Relaxed structures from a DFT study of interstitial Cl in amorphous In-Ga-Zn oxide (In:Ga:Zn = 4:1:1)

They can include metastable forms and reference structures, such as a clean host or a free molecule. Learned potentials proposed many of the starting structures, and made any amorphous part.

A periodic cell (ClGa12In48O102Zn12, charge -1), relaxed in r2SCAN:
175
Lattice="13.239 0 0 0 13.239 0 0 0 13.239" pbc="T T T"
O 4.344 9.812 0.061
O 7.037 5.197 0.153
O 10.642 10.955 0.3
O 6.071 7.741 0.354
O 11.104 5.009 0.488
O 1.685 2.032 0.629
O 9.209 7.31 0.565
O 6.806 11.696 0.681
O 3.921 0.077 0.757
In 0.665 3.938 0.771
In 3.972 7.709 0.874
O 11.776 8.369 0.889
Zn 8.624 1.916 1.066
In 5.301 4.417 1.056
O 0.307 6.006 1.132
Ga 11.721 6.591 1.096
In 4.737 11.495 1.177
O 8.94 13.205 1.182
In 12.905 0.988 1.331
In 0.148 9.567 1.493
O 6.88 2.598 1.766
O 3.655 5.714 1.825
In 7.507 6.921 1.797
O 4.322 2.806 2.112
O 8.92 5.189 2.136
In 2.83 1.125 2.21
O 12.53 2.885 2.168
Cl 2.406 10.938 2.151
In 10.649 11.658 2.227
Ga 7.653 12.255 2.239
O 1.41 8.223 2.379
O 1.057 0.105 2.531
In 10.765 4.175 2.486
O 11.515 0.178 2.677
O 6.192 5.466 2.824
O 9.406 2.539 2.86
O 4.19 8.249 2.907
Ga 5.778 1.699 2.96
O 11.578 6.136 2.989
O 12.394 10.692 2.959
O 5.417 11.043 3.047
O 8.857 11.085 2.999
Zn 3.058 3.868 3.144
O 1.216 4.46 3.153
In 7.71 4.012 3.332
In 0.749 6.47 3.254
O 7.406 8.427 3.304
O 6.924 0.079 3.606
O 4.407 0.516 3.57
In 4.416 6.269 3.806
In 2.463 8.992 4.046
In 10.769 1.514 4.112
O 2.291 2.164 4.14
In 5.608 9.189 4.146
In 0.222 12.392 4.144
In 0.211 2.994 4.256
O 6.582 2.513 4.53
Ga 11.168 7.131 4.472
In 8.505 9.713 4.54
Ga 5.59 12.155 4.503
O 11.265 3.638 4.585
O 10.419 8.818 4.608
O 3.993 4.422 4.738
O 2.39 6.86 4.729
O 12.934 7.676 4.657
O 12.711 1.148 4.916
O 1.171 10.399 4.907
In 12.42 9.697 5.019
Ga 3.303 0.798 5.109
O 8.222 5.12 5.054
O 9.613 0.273 5.256
O 5.422 7.336 5.316
O 6.691 10.754 5.256
O 3.853 9.745 5.442
In 7.82 1.159 5.632
O 12.091 11.673 5.621
O 1.803 13.014 5.551
Zn 5.358 3.453 5.674
O 4.401 12.589 5.878
Zn 2.759 3.533 6.134
In 9.883 4.577 6.183
O 10.689 6.57 6.17
Zn 2.568 11.168 6.216
In 6.993 6.26 6.341
O 4.067 2.02 6.36
O 0.836 3.119 6.386
O 9.146 10.564 6.418
Ga 2.153 6.464 6.538
O 7.915 8.136 6.587
In 10.425 12.202 6.71
In 0.54 0.948 6.796
O 8.782 2.705 6.788
Zn 4.546 8.439 6.862
O 0.425 5.886 6.952
O 6.031 4.399 7.147
In 9.882 8.625 7.053
O 12.029 8.995 7.073
Zn 7.231 11.056 7.15
O 6.924 13.168 7.06
O 3.022 5.033 7.287
Zn 12.303 7.096 7.335
O 11.378 3.888 7.547
O 2.695 7.954 7.459
In 4.94 0.573 7.639
Ga 13.193 4.23 7.618
O 11.977 0.68 7.74
O 1.545 11.276 7.91
O 8.641 5.334 7.956
O 5.661 6.964 7.978
O 5.685 9.779 7.95
In 10.412 2.135 8.1
O 9.578 0.176 8.315
O 1.954 1.075 8.296
In 13.023 10.361 8.438
In 7.464 3.605 8.501
O 10.996 11.032 8.531
In 4.591 5.26 8.627
In 7.01 8.324 8.764
O 6.217 1.773 8.944
O 4.13 12.591 9.045
O 11.515 6.888 9.138
O 9.103 8.421 9.08
O 7.742 11.276 9.09
In 7.752 0.227 9.286
O 0.461 3.928 9.344
Zn 1.925 2.618 9.462
In 2.419 8.046 9.5
In 11.338 12.93 9.54
O 8.921 2.509 9.625
In 9.689 6.033 9.606
In 4.929 10.781 9.584
In 1.982 12.584 9.554
O 0.44 8.733 9.655
O 3.494 3.621 9.985
O 6.14 4.516 9.999
In 9.444 10.324 9.993
O 3.335 6.323 10.055
O 13.113 11.901 10.124
O 3.233 9.751 10.216
O 11.382 1.627 10.479
Zn 5.239 2.762 10.452
Ga 12.227 7.952 10.48
O 10.715 4.462 10.665
O 6.256 8.083 10.728
O 1.368 1.35 10.911
In 12.749 4.698 11.049
Ga 9.992 2.808 11.122
O 10.273 12.007 11.102
O 8.483 6.057 11.238
O 11.148 9.298 11.171
Ga 3.139 4.946 11.281
O 7.672 0.223 11.375
O 5.709 11.25 11.4
O 2.573 12.153 11.535
Ga 12.91 1.528 11.577
In 6.376 6.11 11.592
O 4.72 1.427 11.674
O 12.714 6.7 11.708
Zn 5.799 13.133 11.739
O 8.414 10.024 12.022
In 12.186 11.335 12.02
O 1.533 4.881 12.157
In 2.548 10.147 12.17
In 2.848 0.831 12.344
In 6.34 9.465 12.347
O 4.578 5.131 12.387
O 12.683 3.11 12.45
O 2.503 8.015 12.646
In 8.692 12.114 12.597
O 12.549 0.127 12.742
O 9.262 2.948 12.777
Zn 1.12 6.797 12.772
O 0.529 10.287 12.846
In 10.034 8.974 13.011
In 9.117 5.135 13.054

A periodic cell (ClGa12In48O102Zn12, charge -1), relaxed in HSE06:
175
Lattice="13.239 0 0 0 13.239 0 0 0 13.239" pbc="T T T"
O 4.331 9.861 0.06
O 7.029 5.266 0.173
O 10.674 10.961 0.293
O 11.092 5.033 0.504
O 9.166 7.348 0.538
O 6.061 7.847 0.452
O 1.665 2.037 0.64
O 6.666 11.999 0.637
O 3.796 0.028 0.759
In 0.658 3.923 0.758
In 3.985 7.772 0.92
O 11.79 8.357 0.868
Zn 8.632 1.959 1.046
In 5.297 4.468 1.071
O 0.33 5.981 1.143
Ga 11.766 6.586 1.107
O 8.968 13.235 1.132
In 4.685 11.5 1.229
In 12.922 0.989 1.356
In 0.143 9.568 1.498
O 6.884 2.624 1.775
O 3.686 5.763 1.829
In 7.5 6.966 1.805
O 4.32 2.84 2.099
In 2.813 1.151 2.201
O 12.537 2.897 2.166
O 8.926 5.222 2.155
Cl 2.391 10.917 2.209
In 10.656 11.673 2.211
Ga 7.641 12.359 2.175
O 1.361 8.233 2.434
In 10.768 4.192 2.492
O 1.058 0.101 2.556
O 11.49 0.198 2.653
O 9.415 2.565 2.846
O 6.202 5.495 2.833
O 12.381 10.699 2.945
O 8.82 11.124 2.895
Ga 5.768 1.738 2.959
O 11.589 6.147 2.994
O 4.17 8.267 2.955
O 5.433 11.031 3.051
Zn 3.053 3.876 3.159
O 1.214 4.48 3.207
In 7.71 4.04 3.328
In 0.735 6.473 3.289
O 7.408 8.443 3.339
O 4.404 0.546 3.531
O 6.925 0.1 3.6
In 4.42 6.279 3.817
In 10.768 1.524 4.094
O 2.289 2.167 4.139
In 2.446 8.984 4.085
In 0.202 3.001 4.25
In 5.605 9.188 4.176
In 0.233 12.382 4.157
O 6.59 2.527 4.527
Ga 11.147 7.151 4.462
In 8.523 9.786 4.468
Ga 5.627 12.155 4.49
O 11.257 3.636 4.574
O 10.403 8.836 4.554
O 4.003 4.433 4.738
O 12.908 7.68 4.686
O 2.38 6.862 4.75
O 12.71 1.155 4.893
O 1.142 10.393 4.92
In 12.391 9.703 5.014
Ga 3.308 0.79 5.088
O 8.199 5.109 5.073
O 6.702 10.743 5.249
O 9.619 0.299 5.252
O 5.423 7.333 5.33
O 3.84 9.738 5.469
In 7.827 1.174 5.619
O 12.055 11.681 5.582
O 1.802 13.022 5.564
Zn 5.355 3.447 5.679
O 4.419 12.599 5.825
Zn 2.756 3.516 6.124
O 10.652 6.581 6.146
In 9.869 4.583 6.181
Zn 2.542 11.161 6.225
O 4.067 1.999 6.358
O 0.822 3.127 6.373
In 6.978 6.25 6.36
O 9.154 10.561 6.372
Ga 2.152 6.446 6.554
O 7.889 8.099 6.675
In 10.414 12.21 6.702
In 0.516 0.971 6.773
O 8.776 2.705 6.78
Zn 4.552 8.434 6.89
O 0.422 5.896 6.982
O 6.932 13.16 7.005
In 9.84 8.634 7.059
O 11.977 9.003 7.062
O 6.033 4.387 7.156
Zn 7.239 11.034 7.152
O 3.023 5.01 7.286
Zn 12.271 7.099 7.305
O 11.372 3.883 7.52
O 2.706 7.923 7.478
In 4.976 0.541 7.597
Ga 13.184 4.232 7.61
O 11.962 0.7 7.725
O 1.513 11.233 7.916
O 8.649 5.302 7.967
O 5.652 6.937 8.005
O 5.695 9.769 8.009
In 10.397 2.141 8.079
O 9.579 0.189 8.311
O 1.869 1.067 8.308
In 12.995 10.34 8.441
In 7.464 3.582 8.496
O 11 11.056 8.513
In 4.584 5.232 8.628
In 7.003 8.295 8.789
O 6.24 1.723 8.925
O 4.073 12.553 8.928
O 11.483 6.908 9.123
O 9.088 8.467 9.092
O 7.799 11.3 9.066
In 7.762 0.203 9.297
O 0.467 3.925 9.327
Zn 1.909 2.604 9.477
In 2.405 8.01 9.499
In 1.948 12.575 9.511
In 11.347 12.944 9.521
O 8.947 2.533 9.614
In 9.72 5.965 9.598
O 0.432 8.716 9.634
In 4.867 10.801 9.592
O 3.507 3.568 9.999
O 6.128 4.455 9.98
In 9.458 10.333 9.991
O 3.309 6.28 10.053
O 13.102 11.902 10.117
O 3.261 9.667 10.249
Zn 5.236 2.662 10.45
O 11.384 1.599 10.515
Ga 12.222 7.936 10.471
O 10.784 4.437 10.617
O 6.309 7.986 10.763
O 1.373 1.35 10.947
In 12.793 4.688 11.036
Ga 10.013 2.826 11.115
O 10.323 11.986 11.086
O 8.508 5.95 11.216
O 11.151 9.278 11.175
Ga 3.164 4.902 11.283
O 7.742 0.213 11.372
O 5.759 11.201 11.356
In 6.408 6.003 11.537
O 2.579 12.117 11.457
Ga 12.913 1.522 11.606
O 4.772 1.317 11.693
O 12.776 6.683 11.664
In 12.221 11.35 12.019
Zn 5.93 13.06 11.972
O 8.413 10.063 12.073
O 1.564 4.857 12.166
In 2.548 10.138 12.167
In 2.873 0.778 12.304
In 6.331 9.427 12.309
O 12.688 3.124 12.441
O 4.616 5.066 12.367
In 8.789 12.135 12.572
O 2.502 8.034 12.724
O 12.566 0.127 12.773
O 9.259 2.995 12.757
Zn 1.157 6.765 12.776
O 0.545 10.311 12.87
In 10.046 8.986 13.009
In 9.108 5.168 13.092
